Relaxed crystal structures

SrZnAs2O7 (P21/c), relaxed in HSE06:
{"group": "P2_1/c", "cell": {"a": 5.542, "b": 8.392, "c": 14.233, "beta": 111.49}, "sites": [["Sr", "4e", 0.0127, 0.1745, 0.2207], ["Zn", "4e", 0.2718, 0.6445, 0.608], ["As", "4e", 0.3401, 0.1958, 0.0161], ["As", "4e", 0.4208, 0.0229, 0.6645], ["O", "4e", 0.0975, 0.1795, 0.9046], ["O", "4e", 0.1795, 0.0452, 0.7055], ["O", "4e", 0.2749, 0.0976, 0.1069], ["O", "4e", 0.3065, 0.6157, 0.7643], ["O", "4e", 0.3226, 0.1019, 0.5429], ["O", "4e", 0.3571, 0.6565, 0.4758], ["O", "4e", 0.4989, 0.1658, 0.3461]]}

SrMgP2O7 (P21/c), relaxed in HSE06:
{"group": "P2_1/c", "cell": {"a": 5.326, "b": 8.311, "c": 13.814, "beta": 111.87}, "sites": [["Sr", "4e", 0.0099, 0.1636, 0.2223], ["Mg", "4e", 0.2853, 0.6504, 0.6076], ["P", "4e", 0.3329, 0.2014, 0.021], ["P", "4e", 0.4243, 0.0349, 0.6696], ["O", "4e", 0.1058, 0.1948, 0.9146], ["O", "4e", 0.2075, 0.062, 0.714], ["O", "4e", 0.2711, 0.0956, 0.0996], ["O", "4e", 0.3107, 0.6152, 0.7626], ["O", "4e", 0.3258, 0.115, 0.5566], ["O", "4e", 0.3852, 0.6697, 0.4779], ["O", "4e", 0.5254, 0.1403, 0.3453]]}

SrMgAs2O7 (P21/c), relaxed in HSE06:
{"group": "P2_1/c", "cell": {"a": 5.516, "b": 8.485, "c": 14.189, "beta": 111.06}, "sites": [["Sr", "4e", 0.0146, 0.1761, 0.222], ["Mg", "4e", 0.2787, 0.6427, 0.6108], ["As", "4e", 0.3392, 0.1974, 0.0167], ["As", "4e", 0.4236, 0.0232, 0.6663], ["O", "4e", 0.0931, 0.1848, 0.9067], ["O", "4e", 0.1843, 0.0468, 0.7097], ["O", "4e", 0.2759, 0.0973, 0.1071], ["O", "4e", 0.3046, 0.6146, 0.7613], ["O", "4e", 0.3276, 0.1024, 0.5453], ["O", "4e", 0.3606, 0.6575, 0.4791], ["O", "4e", 0.5016, 0.1634, 0.3451]]}

Sr10O(PO4)6 (P3), relaxed in HSE06:
{"group": "P3", "cell": {"a": 9.796, "c": 7.278}, "sites": [["Sr", "1a", 0, 0, 0], ["Sr", "1a", 0, 0, 0.4897], ["Sr", "1b", "1/3", "2/3", 0.024], ["Sr", "1b", "1/3", "2/3", 0.5146], ["Sr", "3d", 0.4037, 0.3477, 0.7609], ["Sr", "3d", 0.4318, 0.1071, 0.255], ["P", "3d", 0.0242, 0.3038, 0.7594], ["P", "3d", 0.0748, 0.71, 0.2603], ["O", "1c", "2/3", "1/3", 0.1931], ["O", "3d", 0.0357, 0.6119, 0.0824], ["O", "3d", 0.099, 0.8844, 0.7282], ["O", "3d", 0.1427, 0.4823, 0.7685], ["O", "3d", 0.1808, 0.1849, 0.253], ["O", "3d", 0.196, 0.4517, 0.2778], ["O", "3d", 0.3102, 0.0716, 0.937], ["O", "3d", 0.3654, 0.0963, 0.6052], ["O", "3d", 0.4015, 0.4094, 0.4265]]}

Sr10O(PO4)6 (P-6), relaxed in HSE06:
{"group": "P-6", "cell": {"a": 9.822, "c": 7.284}, "sites": [["Sr", "2g", 0, 0, 0.245], ["Sr", "2h", "1/3", "2/3", 0.245], ["Sr", "3k", 0.4004, 0.3466, 0.5], ["Sr", "3j", 0.4312, 0.105, 0], ["P", "3k", 0.0229, 0.3017, 0.5], ["P", "3j", 0.0771, 0.711, 0], ["O", "1e", "2/3", "1/3", 0], ["O", "3k", 0.0966, 0.8854, 0.5], ["O", "3k", 0.141, 0.4801, 0.5], ["O", "3j", 0.1784, 0.1867, 0], ["O", "3j", 0.1965, 0.4547, 0], ["O", "6l", 0.3369, 0.0855, 0.3314], ["O", "6l", 0.0241, 0.6068, 0.1731]]}

SrCd3O4 (C2/m), relaxed in HSE06:
{"group": "C2/m", "cell": {"a": 11.207, "b": 3.417, "c": 5.897, "beta": 99.71}, "sites": [["Sr", "2a", 0, 0, 0], ["Cd", "2d", 0, 0.5, 0.5], ["Cd", "4i", 0.2476, 0, 0.7445], ["O", "4i", 0.1255, 0, 0.387], ["O", "4i", 0.3671, 0, 0.1329]]}
